Relaxed structures from a DFT study of NH3 adsorbed on Mo(110) precovered with 7.1 F per nm²

They can include metastable forms and reference structures, such as a clean host or a free molecule. Learned potentials proposed many of the starting structures, and made any amorphous part.

A slab (F8H3Mo64N), relaxed in rev-vdW-DF2 with the first 32 atoms held:
76
Lattice="10.9074 0 0 -3.6358 10.2836 0 0 0 22.5" pbc="T T F"
Mo 0 0 6
Mo 2.727 0 6
Mo 5.454 0 6
Mo 8.181 0 6
Mo -0.909 2.571 6
Mo 1.818 2.571 6
Mo 4.545 2.571 6
Mo 7.272 2.571 6
Mo -1.818 5.142 6
Mo 0.909 5.142 6
Mo 3.636 5.142 6
Mo 6.363 5.142 6
Mo -2.727 7.713 6
Mo 0 7.713 6
Mo 2.727 7.713 6
Mo 5.454 7.713 6
Mo 0.909 1.285 8.226
Mo 3.636 1.285 8.226
Mo 6.363 1.285 8.226
Mo 9.089 1.285 8.226
Mo 0 3.856 8.226
Mo 2.727 3.856 8.226
Mo 5.454 3.856 8.226
Mo 8.181 3.856 8.226
Mo -0.909 6.427 8.226
Mo 1.818 6.427 8.226
Mo 4.545 6.427 8.226
Mo 7.272 6.427 8.226
Mo -1.818 8.998 8.226
Mo 0.909 8.998 8.226
Mo 3.636 8.998 8.226
Mo 6.363 8.998 8.226
Mo 2.724 0.004 10.457
Mo 10.887 0.006 10.489
Mo 1.828 2.569 10.454
Mo 4.546 2.577 10.456
Mo 7.302 2.552 10.479
Mo 9.991 2.561 10.486
Mo -1.811 5.14 10.466
Mo 0.905 5.14 10.465
Mo 3.64 5.143 10.468
Mo 6.367 5.145 10.472
Mo -2.727 7.713 10.468
Mo 0.006 7.711 10.465
Mo 2.715 7.71 10.466
Mo 5.456 7.708 10.468
Mo 1.817 10.282 10.459
Mo 4.525 10.279 10.457
Mo 0.841 1.28 12.576
Mo 6.319 1.436 12.61
Mo 0.043 3.695 12.635
Mo 2.563 3.845 12.644
Mo 5.627 3.881 12.644
Mo 8.153 4.003 12.633
Mo 4.378 6.413 12.645
Mo -0.942 6.584 12.646
Mo 3.653 8.833 12.644
Mo -1.646 9.02 12.646
Mo 6.184 8.989 12.628
Mo 0.861 9.165 12.64
Mo 3.798 1.319 12.651
Mo 1.858 6.257 12.66
Mo 7.459 6.453 12.666
Mo 9.118 1.088 12.876
F 1.408 0.018 14.244
F 3.239 2.611 14.234
F 5.056 5.181 14.223
F 0.442 6.392 14.235
F 6.861 7.774 14.229
F 2.238 8.947 14.226
F 7.461 1.153 14.302
F 9.545 3.767 14.251
N 9.859 0.984 15.054
H -0.132 0.57 15.259
H 9.851 1.955 15.39
H 9.14 0.473 15.576

A slab (F8H3Mo64N), relaxed in rev-vdW-DF2 with the first 32 atoms held:
76
Lattice="10.9074 0 0 -3.6358 10.2836 0 0 0 22.5" pbc="T T F"
Mo 0 0 6
Mo 2.727 0 6
Mo 5.454 0 6
Mo 8.181 0 6
Mo -0.909 2.571 6
Mo 1.818 2.571 6
Mo 4.545 2.571 6
Mo 7.272 2.571 6
Mo -1.818 5.142 6
Mo 0.909 5.142 6
Mo 3.636 5.142 6
Mo 6.363 5.142 6
Mo -2.727 7.713 6
Mo 0 7.713 6
Mo 2.727 7.713 6
Mo 5.454 7.713 6
Mo 0.909 1.285 8.226
Mo 3.636 1.285 8.226
Mo 6.363 1.285 8.226
Mo 9.089 1.285 8.226
Mo 0 3.856 8.226
Mo 2.727 3.856 8.226
Mo 5.454 3.856 8.226
Mo 8.181 3.856 8.226
Mo -0.909 6.427 8.226
Mo 1.818 6.427 8.226
Mo 4.545 6.427 8.226
Mo 7.272 6.427 8.226
Mo -1.818 8.998 8.226
Mo 0.909 8.998 8.226
Mo 3.636 8.998 8.226
Mo 6.363 8.998 8.226
Mo 2.732 0.01 10.445
Mo 0.922 5.154 10.424
Mo 7.268 10.274 10.437
Mo 5.453 0 10.47
Mo 8.169 0.008 10.467
Mo 1.815 2.574 10.48
Mo 4.537 2.58 10.475
Mo 7.278 2.559 10.473
Mo 9.995 2.565 10.478
Mo -1.813 5.126 10.49
Mo 6.371 5.133 10.503
Mo 3.635 5.151 10.477
Mo -2.715 7.696 10.466
Mo 0.013 7.71 10.45
Mo 2.72 7.722 10.466
Mo 5.474 7.694 10.471
Mo -0.902 6.297 12.548
Mo 0.878 1.318 12.615
Mo 2.685 4.041 12.639
Mo 4.506 6.576 12.626
Mo -1.802 8.909 12.572
Mo 6.307 9.103 12.598
Mo 3.66 1.116 12.669
Mo 6.176 1.28 12.662
Mo 9.268 1.286 12.654
Mo 5.503 3.681 12.669
Mo 8.067 3.824 12.674
Mo 0.156 3.854 12.695
Mo 7.27 6.343 12.722
Mo 1.903 6.444 12.666
Mo 0.706 8.978 12.656
Mo 3.803 9.002 12.656
F 7.607 8.297 14.078
F 4.05 3.809 14.227
F 8.661 5.627 14.217
F 5.769 6.146 14.244
F 3.162 10.272 14.222
F 2.267 1.446 14.253
F 8.552 2.449 14.28
F 1.353 7.741 14.263
N 0.015 3.811 14.967
H -0.872 3.366 15.239
H 0.783 3.253 15.356
H 0.054 4.74 15.397

A slab (F8H3Mo64N), relaxed in rev-vdW-DF2 with the first 32 atoms held:
76
Lattice="10.9074 0 0 -3.6358 10.2836 0 0 0 22.5" pbc="T T F"
Mo 0 0 6
Mo 2.727 0 6
Mo 5.454 0 6
Mo 8.181 0 6
Mo -0.909 2.571 6
Mo 1.818 2.571 6
Mo 4.545 2.571 6
Mo 7.272 2.571 6
Mo -1.818 5.142 6
Mo 0.909 5.142 6
Mo 3.636 5.142 6
Mo 6.363 5.142 6
Mo -2.727 7.713 6
Mo 0 7.713 6
Mo 2.727 7.713 6
Mo 5.454 7.713 6
Mo 0.909 1.285 8.226
Mo 3.636 1.285 8.226
Mo 6.363 1.285 8.226
Mo 9.089 1.285 8.226
Mo 0 3.856 8.226
Mo 2.727 3.856 8.226
Mo 5.454 3.856 8.226
Mo 8.181 3.856 8.226
Mo -0.909 6.427 8.226
Mo 1.818 6.427 8.226
Mo 4.545 6.427 8.226
Mo 7.272 6.427 8.226
Mo -1.818 8.998 8.226
Mo 0.909 8.998 8.226
Mo 3.636 8.998 8.226
Mo 6.363 8.998 8.226
Mo -0.895 2.586 10.421
Mo 4.557 2.572 10.441
Mo 1.801 10.275 10.432
Mo 2.709 0.017 10.494
Mo 8.171 0.003 10.489
Mo 10.867 0.006 10.469
Mo 1.824 2.573 10.473
Mo 7.284 2.565 10.484
Mo -1.817 5.146 10.475
Mo 0.918 5.144 10.46
Mo 3.628 5.148 10.462
Mo 6.376 5.137 10.467
Mo -0.013 7.724 10.464
Mo 2.736 7.705 10.47
Mo 5.439 7.718 10.47
Mo 8.166 7.73 10.497
Mo 3.608 1.241 12.626
Mo 0.772 1.321 12.583
Mo 6.361 1.267 12.586
Mo 2.803 3.724 12.622
Mo 5.312 3.839 12.641
Mo 8.355 3.901 12.624
Mo -0.051 4.015 12.638
Mo 4.612 6.265 12.645
Mo -0.791 6.478 12.609
Mo 1.027 8.956 12.591
Mo 9.155 1.398 12.706
Mo 7.083 6.44 12.683
Mo 1.743 6.555 12.693
Mo 6.39 8.897 12.677
Mo -2.003 9.002 12.715
Mo 3.573 9.176 12.666
F 2.237 1.921 14.128
F 1.488 4.48 14.115
F -0.216 9.843 14.056
F 6.159 2.676 14.228
F 7.704 5.115 14.23
F 3.269 6.649 14.203
F -1.617 7.523 14.223
F 4.958 8.991 14.29
N 8.817 1.44 14.96
H 7.957 1.933 15.228
H 8.74 0.463 15.274
H 9.598 1.883 15.452
